Relaxed structures: Ibam Ba2ZnSb2(110) on Fd-3m Si(111)

2 cells of Ba2ZnSb2(110) on 8 of Si(111), with [001] along [1-21]; the film is strained by −3.4% and −4.5% in the plane and +3.6% along its normal. The learned potential PET-MAD placed the film on the substrate, for up to three pairs of terminations. DFT then relaxed up to 6 Å on each side of the interface, with the rest of the substrate held and the rest of the film rigid, and the same atoms of each slab alone.

The interface (32 Ba, 8 H, 32 Sb, 128 Si and 16 Zn atoms), relaxed in r2SCAN+rVV10:
216
Lattice="0 6.6516 0 -15.3612 0 0 0 0 64.8" pbc="T T F"
H -15.35 0.006 6.595
H -11.509 0.006 6.595
H -7.669 0.006 6.595
H -3.829 0.006 6.595
H -13.43 3.332 6.595
H -9.589 3.332 6.595
H -5.749 3.332 6.595
H -1.909 3.332 6.595
Si -15.352 0.004 8.089
Si -11.512 0.004 8.089
Si -7.672 0.004 8.089
Si -3.832 0.004 8.089
Si -13.432 3.33 8.089
Si -9.592 3.33 8.089
Si -5.752 3.33 8.089
Si -1.911 3.33 8.089
Si -13.433 1.111 8.845
Si -9.593 1.111 8.845
Si -5.753 1.111 8.845
Si -1.913 1.111 8.845
Si -15.354 4.437 8.845
Si -11.513 4.437 8.845
Si -7.673 4.437 8.845
Si -3.833 4.437 8.845
Si -13.432 1.112 11.194
Si -9.591 1.112 11.194
Si -5.751 1.112 11.194
Si -1.911 1.112 11.194
Si -15.352 4.438 11.194
Si -11.512 4.438 11.194
Si -7.671 4.438 11.194
Si -3.831 4.438 11.194
Si -15.352 2.22 11.973
Si -11.511 2.22 11.973
Si -7.671 2.22 11.973
Si -3.831 2.22 11.973
Si -13.431 5.546 11.973
Si -9.591 5.546 11.973
Si -5.751 5.546 11.973
Si -1.911 5.546 11.973
Si -11.521 2.217 14.32
Si -7.681 2.217 14.32
Si -3.84 2.217 14.32
Si 0 2.217 14.32
Si -13.441 5.543 14.32
Si -9.601 5.543 14.32
Si -5.76 5.543 14.32
Si -1.92 5.543 14.32
Si -11.521 0 15.104
Si -7.681 0 15.104
Si -3.84 0 15.104
Si 0 0 15.104
Si -13.441 3.326 15.104
Si -9.601 3.326 15.104
Si -5.76 3.326 15.104
Si -1.92 3.326 15.104
Si -11.521 0 17.456
Si -7.681 0 17.456
Si -3.84 0 17.456
Si 0 0 17.456
Si -13.441 3.326 17.456
Si -9.601 3.326 17.456
Si -5.76 3.326 17.456
Si -1.92 3.326 17.456
Si -13.441 1.109 18.24
Si -9.601 1.109 18.24
Si -5.76 1.109 18.24
Si -1.92 1.109 18.24
Si -11.521 4.434 18.24
Si -7.681 4.434 18.24
Si -3.84 4.434 18.24
Si 0 4.434 18.24
Si -13.441 1.109 20.591
Si -9.601 1.109 20.591
Si -5.76 1.109 20.591
Si -1.92 1.109 20.591
Si -11.521 4.434 20.591
Si -7.681 4.434 20.591
Si -3.84 4.434 20.591
Si 0 4.434 20.591
Si -11.521 2.217 21.375
Si -7.681 2.217 21.375
Si -3.84 2.217 21.375
Si 0 2.217 21.375
Si -13.441 5.543 21.375
Si -9.601 5.543 21.375
Si -5.76 5.543 21.375
Si -1.92 5.543 21.375
Si -11.521 2.217 23.727
Si -7.681 2.217 23.727
Si -3.84 2.217 23.727
Si 0 2.217 23.727
Si -13.441 5.543 23.727
Si -9.601 5.543 23.727
Si -5.76 5.543 23.727
Si -1.92 5.543 23.727
Si -11.521 0 24.511
Si -7.681 0 24.511
Si -3.84 0 24.511
Si 0 0 24.511
Si -13.441 3.326 24.511
Si -9.601 3.326 24.511
Si -5.76 3.326 24.511
Si -1.92 3.326 24.511
Si -3.842 0.007 26.869
Si -13.45 3.311 26.867
Si -9.588 3.33 26.882
Si -1.947 3.331 26.878
Si -5.772 3.353 26.861
Si -11.523 6.641 26.866
Si -7.684 6.646 26.873
Si -0.017 6.645 26.863
Si -13.451 1.082 27.644
Si -9.605 1.103 27.639
Si -5.765 1.137 27.595
Si -11.525 4.421 27.624
Si -0.016 4.428 27.621
Si -1.926 1.111 27.657
Si -7.675 4.443 27.706
Si -3.864 4.451 27.681
Si -5.78 1.237 29.928
Si -13.46 1.083 30.002
Si -9.637 1.059 30.015
Si -1.889 1.121 30.037
Si -11.514 4.393 29.966
Si -0.08 4.409 29.965
Si -7.74 4.467 30.095
Si -3.845 4.502 30.069
Si -3.804 2.228 30.749
Si -11.521 2.208 30.785
Si -7.748 2.198 30.779
Si -0.005 2.24 30.835
Si -13.479 5.392 30.764
Si -1.926 5.595 30.831
Si -5.795 5.73 30.793
Si -9.673 5.515 30.864
Ba -5.759 3.387 32.961
Ba -13.38 0.997 33.156
Sb -5.51 0.06 33.331
Sb -13.143 4.34 33.27
Ba -1.556 3.866 33.614
Ba -9.215 0.495 33.672
Sb -0.983 0.636 34.828
Sb -8.656 3.726 34.811
Zn -6.674 5.397 35.456
Zn -14.403 5.558 35.47
Zn -6.797 2.127 35.762
Zn -14.531 2.247 35.826
Sb -4.55 3.633 36.216
Sb -12.254 0.706 36.297
Ba -3.926 0.336 36.613
Ba -11.602 4.011 36.607
Sb -7.379 0.377 37.59
Sb -15.052 3.986 37.643
Ba -15.039 0.512 38.444
Ba -7.358 3.838 38.444
Ba -10.454 0.511 39.352
Ba -2.773 3.837 39.352
Sb -2.751 0.502 40.163
Sb -10.431 3.828 40.163
Ba -6.18 0.515 41.086
Ba -13.86 3.841 41.086
Sb -13.186 0.536 41.55
Sb -5.506 3.862 41.55
Zn -11.157 2.19 42.234
Zn -3.495 2.165 42.221
Zn -11.176 5.491 42.221
Zn -3.477 5.516 42.234
Sb -9.148 0.489 42.902
Sb -1.468 3.815 42.902
Ba -0.798 0.514 43.371
Ba -8.479 3.84 43.371
Sb -4.227 0.523 44.292
Sb -11.908 3.849 44.292
Ba -11.885 0.512 45.099
Ba -4.204 3.838 45.099
Ba -7.3 0.511 46.007
Ba -14.98 3.837 46.007
Sb -14.958 0.502 46.818
Sb -7.277 3.828 46.818
Ba -3.026 0.515 47.741
Ba -10.706 3.841 47.741
Sb -10.032 0.536 48.205
Sb -2.352 3.862 48.205
Zn -8.003 2.19 48.89
Zn -0.341 2.165 48.876
Zn -8.022 5.491 48.876
Zn -0.323 5.516 48.89
Sb -5.994 0.489 49.558
Sb -13.675 3.815 49.558
Ba -13.005 0.514 50.026
Ba -5.324 3.84 50.026
Sb -1.073 0.523 50.947
Sb -8.753 3.849 50.947
Ba -8.731 0.512 51.755
Ba -1.05 3.838 51.755
Ba -4.146 0.511 52.662
Ba -11.826 3.837 52.662
Sb -11.812 0.511 53.453
Sb -4.131 3.837 53.453
Ba -15.319 0.514 54.411
Ba -7.638 3.84 54.411
Sb -6.951 0.514 54.849
Sb -14.631 3.84 54.849
Zn -12.605 2.133 55.47
Zn -4.925 2.216 55.468
Zn -12.605 5.542 55.468
Zn -4.925 5.459 55.47
Sb -2.925 0.512 56.205
Sb -10.606 3.837 56.205
Ba -9.969 0.514 56.607
Ba -2.288 3.84 56.607
Sb -13.369 0.51 57.545
Sb -5.688 3.836 57.545
Ba -5.598 0.51 58.173
Ba -13.279 3.836 58.173

The strained slab of Ibam Ba2ZnSb2(110) alone (32 Ba, 32 Sb and 16 Zn atoms), relaxed in r2SCAN+rVV10:
80
Lattice="0 6.6516 0 -15.3612 0 0 0 0 38.4" pbc="T T F"
Ba -13.587 0.538 6.592
Ba -5.904 3.863 6.592
Sb -5.821 0.537 7.209
Sb -13.503 3.863 7.209
Ba -9.214 0.538 8.144
Ba -1.534 3.864 8.146
Sb -0.921 0.538 8.554
Sb -8.601 3.863 8.553
Zn -14.277 2.237 9.275
Zn -6.597 2.163 9.274
Zn -14.277 5.489 9.275
Zn -6.597 5.563 9.275
Sb -12.235 0.537 9.901
Sb -4.555 3.863 9.902
Ba -3.913 0.537 10.332
Ba -11.593 3.862 10.331
Sb -7.387 0.538 11.311
Sb -15.067 3.864 11.311
Ba -15.052 0.538 12.091
Ba -7.371 3.864 12.091
Ba -10.467 0.537 12.998
Ba -2.786 3.863 12.998
Sb -2.764 0.527 13.809
Sb -10.444 3.853 13.809
Ba -6.192 0.541 14.733
Ba -13.873 3.866 14.733
Sb -13.199 0.562 15.197
Sb -5.519 3.888 15.197
Zn -11.17 2.215 15.881
Zn -3.508 2.191 15.867
Zn -11.188 5.517 15.867
Zn -3.489 5.541 15.881
Sb -9.161 0.515 16.549
Sb -1.48 3.841 16.549
Ba -0.811 0.54 17.018
Ba -8.491 3.866 17.018
Sb -4.24 0.548 17.938
Sb -11.92 3.874 17.938
Ba -11.898 0.538 18.746
Ba -4.217 3.864 18.746
Ba -7.312 0.537 19.653
Ba -14.993 3.863 19.653
Sb -14.971 0.527 20.465
Sb -7.29 3.853 20.465
Ba -3.038 0.541 21.388
Ba -10.719 3.866 21.388
Sb -10.045 0.562 21.852
Sb -2.364 3.888 21.852
Zn -8.016 2.215 22.536
Zn -0.354 2.191 22.523
Zn -8.034 5.517 22.523
Zn -0.335 5.541 22.536
Sb -6.007 0.515 23.204
Sb -13.688 3.841 23.204
Ba -13.018 0.54 23.673
Ba -5.337 3.866 23.673
Sb -1.085 0.548 24.593
Sb -8.766 3.874 24.593
Ba -8.743 0.538 25.401
Ba -1.063 3.864 25.401
Ba -4.158 0.537 26.308
Ba -11.839 3.863 26.308
Sb -11.824 0.537 27.099
Sb -4.144 3.863 27.099
Ba -15.332 0.54 28.058
Ba -7.651 3.865 28.058
Sb -6.963 0.539 28.495
Sb -14.644 3.865 28.495
Zn -12.618 2.159 29.116
Zn -4.938 2.242 29.114
Zn -4.937 5.484 29.116
Zn -12.618 5.568 29.114
Sb -2.938 0.537 29.852
Sb -10.619 3.863 29.852
Ba -9.982 0.539 30.254
Ba -2.301 3.865 30.254
Sb -13.382 0.536 31.192
Sb -5.701 3.861 31.192
Ba -5.611 0.535 31.82
Ba -13.291 3.861 31.82
